Relaxed structures from a DFT study of CCCHCO adsorbed on W(110)

They can include metastable forms and reference structures, such as a clean host or a free molecule. Learned potentials proposed many of the starting structures, and made any amorphous part.

A slab (C4HOW64), relaxed in rev-vdW-DF2 with the first 32 atoms held:
70
Lattice="10.9878 0 0 -3.6626 10.3594 0 0 0 22.5" pbc="T T F"
W 0 0 6
W 2.747 0 6
W 5.494 0 6
W 8.241 0 6
W -0.916 2.59 6
W 1.831 2.59 6
W 4.578 2.59 6
W 7.325 2.59 6
W -1.831 5.18 6
W 0.916 5.18 6
W 3.663 5.18 6
W 6.41 5.18 6
W -2.747 7.769 6
W 0 7.769 6
W 2.747 7.769 6
W 5.494 7.769 6
W 0.916 1.295 8.243
W 3.663 1.295 8.243
W 6.41 1.295 8.243
W 9.156 1.295 8.243
W 0 3.885 8.243
W 2.747 3.885 8.243
W 5.494 3.885 8.243
W 8.241 3.885 8.243
W -0.916 6.475 8.243
W 1.831 6.475 8.243
W 4.578 6.475 8.243
W 7.325 6.475 8.243
W -1.831 9.064 8.243
W 0.916 9.064 8.243
W 3.663 9.064 8.243
W 6.41 9.064 8.243
W 5.502 0 10.495
W 8.246 0.01 10.476
W 1.815 2.573 10.469
W 4.563 2.602 10.509
W 7.304 2.605 10.499
W 10.06 2.584 10.492
W 0.91 5.14 10.455
W 3.667 5.161 10.512
W 6.407 5.186 10.486
W 9.151 5.181 10.483
W -2.743 7.774 10.484
W 0.002 7.769 10.502
W 2.754 7.772 10.487
W 5.5 7.795 10.461
W -3.662 10.357 10.494
W -0.906 10.357 10.503
W 3.649 1.311 12.649
W 6.393 1.289 12.642
W 9.15 1.282 12.647
W 0.019 3.901 12.639
W 8.242 3.883 12.649
W -0.962 6.479 12.646
W 1.746 6.469 12.618
W 7.332 6.482 12.647
W 6.426 9.064 12.637
W 0.92 1.327 12.652
W 4.63 6.476 12.672
W -1.832 9.074 12.666
W 3.675 9.064 12.687
W 2.741 3.917 12.765
W 0.886 9.1 12.78
W 5.566 3.847 12.867
C 2.164 8.129 14.035
C 3.146 7.146 14.17
C 3.965 4.852 14.34
O 4.988 4.025 14.756
C 3.983 6.202 14.862
H 4.639 6.467 15.699

A slab (C4HOW64), relaxed in rev-vdW-DF2 with the first 32 atoms held:
70
Lattice="10.9878 0 0 -3.6626 10.3594 0 0 0 22.5" pbc="T T F"
W 0 0 6
W 2.747 0 6
W 5.494 0 6
W 8.241 0 6
W -0.916 2.59 6
W 1.831 2.59 6
W 4.578 2.59 6
W 7.325 2.59 6
W -1.831 5.18 6
W 0.916 5.18 6
W 3.663 5.18 6
W 6.41 5.18 6
W -2.747 7.769 6
W 0 7.769 6
W 2.747 7.769 6
W 5.494 7.769 6
W 0.916 1.295 8.243
W 3.663 1.295 8.243
W 6.41 1.295 8.243
W 9.156 1.295 8.243
W 0 3.885 8.243
W 2.747 3.885 8.243
W 5.494 3.885 8.243
W 8.241 3.885 8.243
W -0.916 6.475 8.243
W 1.831 6.475 8.243
W 4.578 6.475 8.243
W 7.325 6.475 8.243
W -1.831 9.064 8.243
W 0.916 9.064 8.243
W 3.663 9.064 8.243
W 6.41 9.064 8.243
W 2.748 0.004 10.484
W 5.49 0.003 10.495
W 1.827 2.59 10.501
W 4.571 2.597 10.5
W 7.31 2.575 10.471
W 10.037 2.575 10.467
W 0.916 5.184 10.49
W 3.658 5.188 10.49
W 6.426 5.173 10.514
W 9.148 5.168 10.514
W -2.743 7.766 10.494
W 0.021 7.785 10.462
W 2.756 7.784 10.468
W 5.507 7.763 10.492
W -3.661 10.355 10.487
W 4.578 10.353 10.494
W 0.931 1.255 12.65
W 9.163 1.332 12.648
W 0.032 3.807 12.636
W 5.48 3.867 12.639
W 4.579 6.463 12.641
W 0.907 9.087 12.638
W 3.655 9.055 12.644
W 3.67 1.287 12.665
W 6.43 1.302 12.65
W -0.938 6.514 12.682
W 1.838 6.494 12.679
W -1.83 9.064 12.657
W 6.409 9.059 12.655
W 2.792 3.852 12.768
W 8.278 3.897 12.779
W 7.239 6.521 12.778
C 1.49 4.74 14.032
C 0.319 5.476 14.161
C 8.969 5.233 14.286
O 7.656 5.476 14.554
C -0.885 5.825 14.894
H -0.927 6.527 15.732

A slab (C4HOW64), relaxed in rev-vdW-DF2 with the first 32 atoms held:
70
Lattice="10.9878 0 0 -3.6626 10.3594 0 0 0 22.5" pbc="T T F"
W 0 0 6
W 2.747 0 6
W 5.494 0 6
W 8.241 0 6
W -0.916 2.59 6
W 1.831 2.59 6
W 4.578 2.59 6
W 7.325 2.59 6
W -1.831 5.18 6
W 0.916 5.18 6
W 3.663 5.18 6
W 6.41 5.18 6
W -2.747 7.769 6
W 0 7.769 6
W 2.747 7.769 6
W 5.494 7.769 6
W 0.916 1.295 8.243
W 3.663 1.295 8.243
W 6.41 1.295 8.243
W 9.156 1.295 8.243
W 0 3.885 8.243
W 2.747 3.885 8.243
W 5.494 3.885 8.243
W 8.241 3.885 8.243
W -0.916 6.475 8.243
W 1.831 6.475 8.243
W 4.578 6.475 8.243
W 7.325 6.475 8.243
W -1.831 9.064 8.243
W 0.916 9.064 8.243
W 3.663 9.064 8.243
W 6.41 9.064 8.243
W 2.773 0.019 10.447
W 0.022 0.002 10.496
W 1.822 2.594 10.494
W 4.583 2.58 10.477
W 7.311 2.592 10.494
W 10.068 2.587 10.481
W 0.909 5.183 10.48
W 3.67 5.163 10.504
W 6.4 5.169 10.508
W 9.146 5.186 10.499
W -2.747 7.781 10.489
W -0.004 7.778 10.488
W 2.744 7.772 10.47
W 5.508 7.766 10.511
W 4.593 10.347 10.492
W 1.843 10.357 10.481
W 0.904 1.3 12.643
W 3.663 1.282 12.618
W 2.723 3.87 12.634
W 0.935 9.055 12.649
W 6.405 1.3 12.651
W 9.157 1.273 12.657
W -0.009 3.888 12.658
W 8.276 3.85 12.654
W -0.88 6.443 12.672
W 7.381 6.411 12.739
W 1.817 6.475 12.652
W 4.493 6.512 12.678
W -1.796 9.085 12.689
W 3.639 9.06 12.664
W 5.503 3.837 12.815
W 6.351 9.049 12.754
C -2.946 8.352 14.135
C 5.521 5.719 14.365
C 6.872 7.748 14.473
O 5.323 4.424 14.723
C 6.602 6.438 14.965
H 7.22 5.994 15.755

A slab (C4HOW64), relaxed in rev-vdW-DF2 with the first 32 atoms held:
70
Lattice="10.9878 0 0 -3.6626 10.3594 0 0 0 22.5" pbc="T T F"
W 0 0 6
W 2.747 0 6
W 5.494 0 6
W 8.241 0 6
W -0.916 2.59 6
W 1.831 2.59 6
W 4.578 2.59 6
W 7.325 2.59 6
W -1.831 5.18 6
W 0.916 5.18 6
W 3.663 5.18 6
W 6.41 5.18 6
W -2.747 7.769 6
W 0 7.769 6
W 2.747 7.769 6
W 5.494 7.769 6
W 0.916 1.295 8.243
W 3.663 1.295 8.243
W 6.41 1.295 8.243
W 9.156 1.295 8.243
W 0 3.885 8.243
W 2.747 3.885 8.243
W 5.494 3.885 8.243
W 8.241 3.885 8.243
W -0.916 6.475 8.243
W 1.831 6.475 8.243
W 4.578 6.475 8.243
W 7.325 6.475 8.243
W -1.831 9.064 8.243
W 0.916 9.064 8.243
W 3.663 9.064 8.243
W 6.41 9.064 8.243
W 3.679 5.216 10.446
W 2.738 0.012 10.495
W 5.481 0.011 10.491
W 8.23 0.001 10.494
W 1.821 2.6 10.516
W 4.577 2.595 10.496
W 7.327 2.587 10.492
W 10.073 2.574 10.486
W -1.817 5.163 10.512
W 0.919 5.177 10.519
W 6.417 5.181 10.482
W 0.011 7.772 10.491
W 2.756 7.782 10.467
W 5.498 7.776 10.488
W 8.238 7.768 10.482
W 7.312 10.351 10.471
W 4.595 6.47 12.64
W -1.851 9.033 12.639
W 3.64 9.046 12.639
W 0.885 9.082 12.633
W 6.395 9.06 12.639
W 3.679 1.23 12.742
W 0.88 1.255 12.672
W 6.39 1.294 12.657
W 9.17 1.297 12.651
W 2.843 3.933 12.673
W 5.506 3.883 12.658
W 8.245 3.873 12.653
W 1.849 6.45 12.706
W -1.015 6.532 12.721
W 7.281 6.467 12.665
W -0.036 3.857 12.833
C 0.253 5.785 14.058
C 2.049 2.72 14.202
C 1.294 4.904 14.293
O 2.238 1.399 14.414
C 1.169 3.595 14.909
H 0.588 3.387 15.816

A slab (C4HOW64), relaxed in rev-vdW-DF2 with the first 32 atoms held:
70
Lattice="10.9878 0 0 -3.6626 10.3594 0 0 0 22.5" pbc="T T F"
W 0 0 6
W 2.747 0 6
W 5.494 0 6
W 8.241 0 6
W -0.916 2.59 6
W 1.831 2.59 6
W 4.578 2.59 6
W 7.325 2.59 6
W -1.831 5.18 6
W 0.916 5.18 6
W 3.663 5.18 6
W 6.41 5.18 6
W -2.747 7.769 6
W 0 7.769 6
W 2.747 7.769 6
W 5.494 7.769 6
W 0.916 1.295 8.243
W 3.663 1.295 8.243
W 6.41 1.295 8.243
W 9.156 1.295 8.243
W 0 3.885 8.243
W 2.747 3.885 8.243
W 5.494 3.885 8.243
W 8.241 3.885 8.243
W -0.916 6.475 8.243
W 1.831 6.475 8.243
W 4.578 6.475 8.243
W 7.325 6.475 8.243
W -1.831 9.064 8.243
W 0.916 9.064 8.243
W 3.663 9.064 8.243
W 6.41 9.064 8.243
W 2.759 0.001 10.473
W 5.495 0.004 10.481
W -0.91 2.586 10.5
W 1.84 2.626 10.473
W 4.59 2.59 10.485
W 7.339 2.583 10.492
W -1.829 5.186 10.507
W 0.915 5.2 10.465
W 3.664 5.178 10.495
W 6.42 5.167 10.485
W 5.481 7.741 10.472
W -0.013 7.781 10.491
W 2.736 7.777 10.478
W 8.221 7.775 10.528
W 4.575 10.346 10.482
W 7.328 10.347 10.51
W 1.035 1.294 12.619
W 2.762 3.874 12.632
W 1.801 6.455 12.646
W 4.527 6.462 12.611
W 3.623 9.063 12.65
W 3.68 1.279 12.651
W 6.427 1.304 12.654
W 9.128 1.321 12.69
W 5.515 3.89 12.652
W 8.213 3.932 12.674
W -0.911 6.478 12.669
W 7.367 6.467 12.748
W 6.297 9.045 12.71
W 0.912 9.061 12.657
W -0.008 3.877 12.759
W -1.803 9.051 12.765
C -0.358 2.346 14.09
C 7.722 9.022 14.347
C -0.21 1.027 14.365
O 7.032 7.782 14.382
C 6.875 10.079 14.873
H 6.15 9.883 15.673
